Relaxed surfaces of Fr2SrCdAt6 (I4/m)

Miller indices refer to the conventional cell with roughly a = 8.7 Å, c = 13.0 Å. A slab's termination, or an adsorbate's site, needn't be the most stable one. Unless it was free, the lattice is the bulk crystal's, which may come from another functional.

A (110) slab (18 At, 3 Cd, 6 Fr and 3 Sr atoms), relaxed in r2SCAN+rVV10 with the first 10 atoms held:
30
Lattice="8.9509 0 0 -0.5048 8.9366 0 0 0 32.9331" pbc="T T F"
At 4.72 4.994 14.498
Fr 4.475 0 14.638
Fr -0.252 4.468 14.638
At 7.949 8.411 14.777
At 2.016 2.133 16.988
Cd 0 0 17.712
At 6.654 2.171 17.712
Sr 4.223 4.468 17.712
At 1.792 6.766 17.712
At 6.43 6.804 18.435
At 0.329 0.348 8.256
At 3.941 4.17 8.543
Fr 4.299 0.198 9.073
Fr -0.045 4.303 9.073
At 6.276 6.641 10.963
Sr 0.033 0.034 11.51
Cd 4.234 4.48 11.464
At 6.546 2.31 11.745
At 1.937 6.665 11.745
At 2.228 2.358 12.256
At 0.496 0.524 20.683
At 3.598 3.807 20.859
Fr 8.566 4.532 20.949
Fr 4.042 8.808 20.949
At 6.527 2.252 23.743
Cd 4.135 4.375 23.676
At 6.177 6.536 23.667
At 1.88 6.644 23.743
Sr 0.116 0.122 23.896
At 2.336 2.472 24.993

A (001) slab (12 At, 2 Cd, 4 Fr and 2 Sr atoms), relaxed in r2SCAN+rVV10 with the first 10 atoms held:
20
Lattice="8.6948 0 0 0 8.6948 0 0 0 26.5503" pbc="T T F"
At 0 0 11.51
Fr 4.347 0 11.603
Fr 0 4.347 11.603
At 4.347 4.347 11.695
Sr 0 0 14.855
At 5.911 1.761 14.855
At 1.761 2.784 14.855
Cd 4.347 4.347 14.855
At 6.934 5.911 14.855
At 2.784 6.934 14.855
At 2.621 1.489 8.179
At 7.205 2.621 8.179
At 1.489 6.073 8.179
At 6.073 7.205 8.179
Sr 4.347 4.347 8.394
Cd 0 0 8.52
Fr 4.347 0 17.951
Fr 0 4.347 17.951
At 4.347 4.347 17.985
At 0 0 18.22

A (100) slab (18 At, 3 Cd, 6 Fr and 3 Sr atoms), relaxed in r2SCAN+rVV10:
30
Lattice="8.6948 0 0 0 13.0105 0 0 0 28.9165" pbc="T T F"
At 5.518 0 8.271
At 2.125 6.505 8.378
Sr 8.275 0 9.933
Fr 4.086 3.218 10.228
At 8.513 3.301 10.247
At 8.513 9.71 10.247
Fr 4.086 9.793 10.228
Cd 0.097 6.505 10.338
At 6.011 6.505 11.433
At 2.388 0 11.927
At 6.76 0 12.838
At 1.484 6.505 12.94
Cd 4.347 0 14.458
Fr 0 3.062 14.458
At 4.347 3.177 14.458
Sr 4.347 6.505 14.458
At 4.347 9.834 14.458
Fr 0 9.948 14.458
At 7.211 6.505 15.976
At 1.935 0 16.079
At 6.307 0 16.99
At 2.684 6.505 17.483
Cd 8.598 6.505 18.578
Fr 4.609 3.218 18.688
At 0.182 3.301 18.67
At 0.182 9.71 18.67
Fr 4.609 9.793 18.688
Sr 0.42 0 18.983
At 6.57 6.505 20.538
At 3.177 0 20.646

A (211) slab (18 At, 3 Cd, 6 Fr and 3 Sr atoms), relaxed in r2SCAN+rVV10 with the first 14 atoms held:
30
Lattice="8.9509 0 0 -3.7183 14.7476 0 0 0 27.2696" pbc="T T F"
Fr 4.475 1.282 11.376
At -1.792 8.713 11.402
At 8.454 1.817 11.468
At 2.521 8.446 12.076
Cd 0.505 10.686 12.307
At -1.511 12.926 12.539
At 5.225 4.807 13.146
Fr 0.252 5.343 13.239
At 2.801 12.659 13.212
Sr 0 0 14.17
At 2.431 2.088 15.128
Fr 4.98 9.405 15.102
At 0.008 9.94 15.194
At 6.744 1.821 15.801
At 1.055 0.88 7.42
At 6.297 4.222 8.474
Cd 0.002 3.073 8.792
At 1.865 5.212 9.448
At 0.934 11.661 9.531
Fr 4.909 12.354 9.629
Sr 4.817 6.545 10.491
At 2.839 6.217 16.307
Cd 4.666 3.852 16.459
Fr 0.774 13.487 16.856
At -3.329 13.212 17.078
At 7.147 5.92 17.175
Sr 0.617 8.068 17.763
Fr 0.405 2.429 18.555
At 2.33 10.383 19.059
At 4.329 2.859 19.157

A (112) slab (18 At, 3 Cd, 6 Fr and 3 Sr atoms), relaxed in r2SCAN+rVV10 with the first 14 atoms held:
30
Lattice="8.9509 0 0 0 12.2964 0 0 0 30.3075" pbc="T T F"
At 6.935 6.871 12.818
At 2.297 6.148 12.856
At 2.431 0 12.983
At 6.744 11.573 13.021
At 5.225 2.935 14.628
Cd 4.728 0 15.154
Fr 0.252 3.074 15.154
Sr 4.728 6.148 15.154
Fr 0.252 9.222 15.154
At 4.231 9.362 15.679
At 7.025 0 17.324
At 2.712 0.723 17.287
At 2.521 5.425 17.489
At 7.159 6.148 17.451
At 2.413 12.266 8.372
At 6.58 12.177 8.495
At 0.429 8.544 9.481
At 8.654 3.398 10.193
Fr 4.414 9.503 10.43
Fr 4.508 2.513 10.541
Sr 0.08 12.01 10.5
Cd 0.077 6.116 10.901
Cd 0.427 6.181 19.406
Sr 0.424 0.286 19.808
Fr 4.948 9.784 19.766
Fr 5.041 2.793 19.878
At 0.802 8.898 20.114
At 0.076 3.752 20.826
At 2.876 0.119 21.812
At 7.042 0.03 21.936

A (121) slab (36 At, 6 Cd, 12 Fr and 6 Sr atoms), relaxed in r2SCAN+rVV10 with the first 22 atoms held:
60
Lattice="15.2092 0 0 -4.3766 17.3585 0 0 0 27.8768" pbc="T T F"
Cd 2.485 0.627 12.076
Cd 0.297 9.306 12.076
Fr 7.605 2.178 13.007
At -1.055 6.597 12.981
Fr 5.416 10.857 13.007
At -3.243 15.276 12.981
At 5.982 6.896 13.353
At 3.794 15.576 13.353
At 0.405 2.181 13.622
At -1.783 10.86 13.622
Sr 12.724 3.729 13.938
Sr 10.536 12.408 13.938
At 9.833 5.276 14.255
At 7.645 13.955 14.255
At 4.256 0.561 14.524
At 2.068 9.24 14.524
At 11.293 0.861 14.896
Fr 2.634 5.28 14.87
At 9.105 9.54 14.896
Fr 0.446 13.959 14.87
Cd 7.753 6.831 15.801
Cd 5.565 15.51 15.801
At 7.209 8.518 8.557
At 5.046 17.348 9.231
At 8.03 4.417 9.525
Cd 7.566 11.097 9.526
At 6.368 13.598 9.482
At 0.981 0.489 9.559
At -1.239 9.287 9.595
Fr 0.374 4.473 9.932
Fr -1.69 13.307 9.899
Sr 3.259 14.921 10.232
Sr 5.42 6.046 10.278
At 2.677 7.872 10.475
At 0.472 16.545 10.531
At 10.155 11.258 10.744
At 11.959 3.306 10.776
Fr 10.622 7.136 10.86
At 1.856 12.088 11.301
At 3.894 3.381 11.415
Fr 8.378 16.856 11.384
At 6.345 4.076 16.462
Fr 12.694 7.96 16.492
At 4.006 12.728 16.576
Fr 14.826 0.321 17.017
At 13.488 4.151 17.101
At 10.916 13.558 17.133
At 5.39 8.271 17.346
At 3.185 16.944 17.401
Sr 4.819 1.411 17.599
Sr 2.603 9.894 17.645
Fr 9.864 2.984 17.945
Fr 7.552 11.509 17.978
At 9.257 6.968 18.318
At 7.101 15.529 18.282
At 2.208 3.04 18.352
At -0.506 11.218 18.395
Cd -1.704 13.719 18.351
At 0.816 7.468 18.645
At -1.347 16.298 19.32

A (114) slab (24 At, 4 Cd, 8 Fr and 4 Sr atoms), relaxed in r2SCAN+rVV10 with the first 16 atoms held:
40
Lattice="12.2964 0 0 6.1482 13.9111 0 0 0 28.3306" pbc="T T F"
At 15.51 9.116 12.39
At 6.148 1.478 12.646
Cd 6.148 8.477 12.728
Sr 12.296 8.477 12.728
At 12.296 1.564 12.81
At 9.083 7.837 13.066
At 5.425 5.883 14.1
At 13.02 5.636 14.23
Fr 9.222 12.715 14.165
Fr 15.37 12.715 14.165
At 9.362 3.681 15.265
At 6.148 9.954 15.521
Sr 6.148 3.042 15.603
Cd 12.296 3.042 15.603
At 12.296 10.041 15.685
At 2.935 2.403 15.941
At 12.186 2.905 8.338
Fr 15.493 9.474 8.643
At 3.893 0.971 8.9
At 15.082 13.494 9.696
At 12.528 7.019 9.79
Sr 0.685 0.278 9.884
At 6.092 7.025 10.052
Cd 12.271 13.611 10.296
At 11.126 11.081 10.948
Fr 9.562 4.352 11.119
Fr 3.017 4.478 11.128
At 6.655 11.224 11.216
At 11.79 0.295 17.114
Fr 3.131 7.041 17.203
Fr 8.883 7.166 17.211
At 7.319 0.438 17.382
Cd 12.322 11.818 18.035
At 12.352 4.494 18.279
Sr 5.463 11.241 18.447
At 5.917 4.499 18.541
At 9.511 11.936 18.634
At 14.552 10.548 19.43
Fr 2.952 2.045 19.688
At 6.259 8.614 19.992

A (103) slab (36 At, 6 Cd, 12 Fr and 6 Sr atoms), relaxed in r2SCAN+rVV10 with the first 22 atoms held:
60
Lattice="15.2092 0 0 4.9707 16.6641 0 0 0 28.3426" pbc="T T F"
Cd 10.536 1.394 12.231
Cd 13.021 9.726 12.231
At 9.934 4.273 12.929
At 12.419 12.605 12.929
Fr 2.931 8.199 13.201
Fr 5.416 16.531 13.201
At 1.728 4.021 13.284
At 4.213 12.353 13.284
At 7.87 0.557 13.385
At 10.356 8.889 13.385
Sr 8.05 6.672 14.171
Sr 10.536 15.004 14.171
At 5.745 4.455 14.957
At 8.23 12.787 14.957
At 11.887 0.991 15.059
Fr 13.169 5.145 15.142
At 14.373 9.323 15.059
Fr 15.655 13.477 15.142
At 3.681 0.739 15.414
At 6.166 9.072 15.414
Cd 3.079 3.618 16.112
Cd 5.565 11.95 16.112
At 2.401 2.485 8.358
At 4.679 10.473 8.785
At 5.664 14.209 9.07
Cd 6.972 16.619 9.388
At 2.859 6.418 9.528
At 9.178 1.767 9.568
At 11.544 10.289 9.573
Fr 12.973 14.504 9.627
Fr 10.194 6.466 9.671
Sr 18.08 12.566 10.343
Sr 15.65 4.537 10.35
At 13.387 2.144 10.858
At 15.654 10.501 10.914
Fr 5.525 3.426 11.128
At 9.307 15.94 11.065
At 6.69 7.242 11.215
Fr 7.781 11.114 11.255
At 13.612 6.789 11.562
At 16.371 15.139 11.565
At 2.489 6.556 16.781
At 4.7 14.869 16.778
Fr 8.319 2.23 17.088
At 9.41 6.102 17.128
Fr 10.575 9.918 17.215
At 11.764 14.069 17.278
At 15.656 2.843 17.429
At 17.922 11.2 17.484
Sr 13.23 0.778 18
Sr 15.659 8.807 17.992
Fr 5.906 6.879 18.672
Fr 8.098 15.504 18.715
At 4.557 3.055 18.77
At 13.242 6.926 18.814
At 6.922 11.577 18.775
Cd 14.099 13.389 18.954
At 15.407 15.8 19.273
At 11.422 2.871 19.557
At 13.699 10.859 19.985
